Relaxed crystal structures

AgBiO2 (P21/m), relaxed in r2SCAN+rVV10:
{"group": "P2_1/m", "cell": {"a": 6.559, "b": 3.518, "c": 6.711, "beta": 116.15}, "sites": [["Ag", "2e", 0.0282, 0.25, 0.1793], ["Bi", "2e", 0.4337, 0.25, 0.7368], ["O", "2e", 0.3775, 0.25, 0.3051], ["O", "2e", 0.6827, 0.25, 0.0783]]}

LiBiO2 (Ibam), relaxed in r2SCAN+rVV10:
{"group": "Ibam", "cell": {"a": 18.553, "b": 5.272, "c": 4.666}, "sites": [["Li", "4a", 0, 0, 0.25], ["Li", "4b", 0.5, 0, 0.25], ["Bi", "8j", 0.1567, 0.2575, 0], ["O", "8j", 0.047, 0.2471, 0], ["O", "8j", 0.1624, 0.6566, 0]]}

KLiO2 (Cmme), relaxed in r2SCAN+rVV10:
{"group": "Cmme", "cell": {"a": 6.93, "b": 5.183, "c": 5.452}, "sites": [["Li", "4a", 0.25, 0, 0], ["K", "4g", 0, 0.25, 0.6625], ["O", "8n", 0.1079, 0.25, 0.1879]]}

CsLiO2 (Cmme), relaxed in r2SCAN+rVV10:
{"group": "Cmme", "cell": {"a": 7.106, "b": 5.505, "c": 6.276}, "sites": [["Li", "4a", 0.25, 0, 0], ["Cs", "4g", 0, 0.25, 0.6729], ["O", "8n", 0.1049, 0.25, 0.1566]]}

BaPbO2 (Pbcm), relaxed in r2SCAN+rVV10:
{"group": "Pbcm", "cell": {"a": 7.523, "b": 7.508, "c": 5.977}, "sites": [["Ba", "4d", 0.1208, 0.9271, 0.25], ["Pb", "4d", 0.3658, 0.3842, 0.25], ["O", "4c", 0.1968, 0.25, 0], ["O", "4d", 0.1793, 0.5973, 0.25]]}

TlLaO2 (P-3m1), relaxed in r2SCAN+rVV10:
{"group": "P-3m1", "cell": {"a": 3.853, "c": 11.889}, "sites": [["La", "2d", "2/3", "1/3", 0.1333], ["Tl", "2d", "1/3", "2/3", 0.3763], ["O", "2d", "1/3", "2/3", 0.0742], ["O", "2c", 0, 0, 0.2579]]}

TlLaO2 (P-3m1), relaxed in r2SCAN:
{"group": "P-3m1", "cell": {"a": 3.864, "c": 12.179}, "sites": [["La", "2d", "2/3", "1/3", 0.1305], ["Tl", "2d", "1/3", "2/3", 0.37], ["O", "2d", "1/3", "2/3", 0.073], ["O", "2c", 0, 0, 0.2531]]}

CsLaO2 (P-3m1), relaxed in r2SCAN:
{"group": "P-3m1", "cell": {"a": 3.96, "c": 13.292}, "sites": [["La", "2d", "2/3", "1/3", 0.1162], ["Cs", "2d", "1/3", "2/3", 0.3504], ["O", "2d", "1/3", "2/3", 0.0668], ["O", "2c", 0, 0, 0.2305]]}

CsAcO2 (P-3m1), relaxed in r2SCAN+rVV10:
{"group": "P-3m1", "cell": {"a": 4.078, "c": 12.977}, "sites": [["Ac", "2d", "2/3", "1/3", 0.1238], ["Cs", "2d", "1/3", "2/3", 0.3616], ["O", "2d", "1/3", "2/3", 0.0695], ["O", "2c", 0, 0, 0.2433]]}

CsScO2 (P21/m), relaxed in r2SCAN:
{"group": "P2_1/m", "cell": {"a": 5.52, "b": 6.343, "c": 9.914, "beta": 96.03}, "sites": [["Sc", "2a", 0, 0, 0], ["Sc", "2e", 0.5002, 0.25, 0.9849], ["Cs", "2e", 0.9268, 0.75, 0.3206], ["Cs", "2e", 0.5017, 0.25, 0.3168], ["O", "4f", 0.6874, 0.0023, 0.1134], ["O", "2e", 0.1916, 0.25, 0.1023], ["O", "2e", 0.1844, 0.75, 0.1127]]}

CsScO2 (P21/c), relaxed in r2SCAN:
{"group": "P2_1/a", "cell": {"a": 5.528, "b": 6.338, "c": 9.996, "beta": 98.15}, "sites": [["Sc", "4e", 0.7512, 0.1265, -0.0076], ["Cs", "4e", 0.704, 0.9789, 0.319], ["O", "4e", 0.9449, 0.8713, 0.1146], ["O", "4e", 0.9446, 0.3704, 0.1051]]}

CsLuO2 (P21/m), relaxed in r2SCAN:
{"group": "P2_1/m", "cell": {"a": 5.91, "b": 6.821, "c": 16.622, "beta": 100.74}, "sites": [["Cs", "2a", 0, 0, 0], ["Cs", "2e", 0.4965, 0.25, -0.0058], ["Cs", "2e", 0.3988, 0.75, 0.4024], ["Cs", "2e", 1.0005, 0.25, 0.4037], ["Lu", "4f", 0.445, 0.0024, 0.2115], ["Lu", "2e", 0.9412, 0.25, 0.2034], ["Lu", "2e", 0.9423, 0.75, 0.2138], ["O", "4f", 0.7416, -0.0019, 0.1411], ["O", "2e", 0.2412, 0.25, 0.1403], ["O", "2e", 0.2386, 0.75, 0.143], ["O", "4f", 0.1463, 0.0014, 0.2799], ["O", "2e", 0.6513, 0.25, 0.2752], ["O", "2e", 0.6388, 0.75, 0.2786]]}

CsLuO2 (P21/m), relaxed in r2SCAN+rVV10:
{"group": "P2_1/m", "cell": {"a": 5.894, "b": 6.791, "c": 15.98, "beta": 101.08}, "sites": [["Cs", "2a", 0, 0, 0], ["Cs", "2e", 0.4969, 0.25, -0.0051], ["Cs", "2e", 0.4019, 0.75, 0.4167], ["Cs", "2e", 0.012, 0.25, 0.4179], ["Lu", "4f", 0.4488, 0.0023, 0.2191], ["Lu", "2e", 0.9445, 0.25, 0.2105], ["Lu", "2e", 0.9456, 0.75, 0.2212], ["O", "4f", 0.7435, -0.0019, 0.1457], ["O", "2e", 0.2437, 0.25, 0.1449], ["O", "2e", 0.2411, 0.75, 0.1477], ["O", "4f", 0.1509, 0.0017, 0.29], ["O", "2e", 0.6558, 0.25, 0.2855], ["O", "2e", 0.6448, 0.75, 0.2891]]}

CsLuO2 (P21/m), relaxed in r2SCAN+rVV10:
{"group": "P2_1/m", "cell": {"a": 5.923, "b": 6.829, "c": 22.384, "beta": 92.87}, "sites": [["Lu", "2a", 0, 0, 0], ["Lu", "2e", 0.5003, 0.25, -0.0002], ["Lu", "4f", 0.0589, 0.0022, 0.3047], ["Lu", "2e", 0.5581, 0.25, 0.2988], ["Lu", "2e", 0.5545, 0.75, 0.3059], ["Cs", "4f", 0.6956, -0.001, 0.1515], ["Cs", "2e", 0.1945, 0.25, 0.1503], ["Cs", "2e", 0.1954, 0.75, 0.1535], ["Cs", "2e", 0.9335, 0.75, 0.4428], ["Cs", "2e", 0.5452, 0.25, 0.4439], ["O", "4f", 0.3427, 0.0002, 0.0498], ["O", "2e", 0.8428, 0.25, 0.0497], ["O", "2e", 0.8427, 0.75, 0.0498], ["O", "4f", 0.3821, 0.9985, 0.2534], ["O", "2e", 0.8824, 0.25, 0.253], ["O", "2e", 0.8789, 0.75, 0.2549], ["O", "4f", 0.7332, 0.0014, 0.3541], ["O", "2e", 0.2398, 0.25, 0.351], ["O", "2e", 0.2275, 0.75, 0.3535]]}

CsLuO2 (Pna21), relaxed in r2SCAN+rVV10:
{"group": "Pna2_1", "cell": {"a": 6.414, "b": 8.844, "c": 6.328}, "sites": [["Lu", "4a", 0.0434, 0.1251, 0], ["Cs", "4a", 0.4604, 0.1227, 0.489], ["O", "4a", 0.0234, 0.0636, 0.3158], ["O", "4a", 0.348, 0.1917, 0.9428]]}
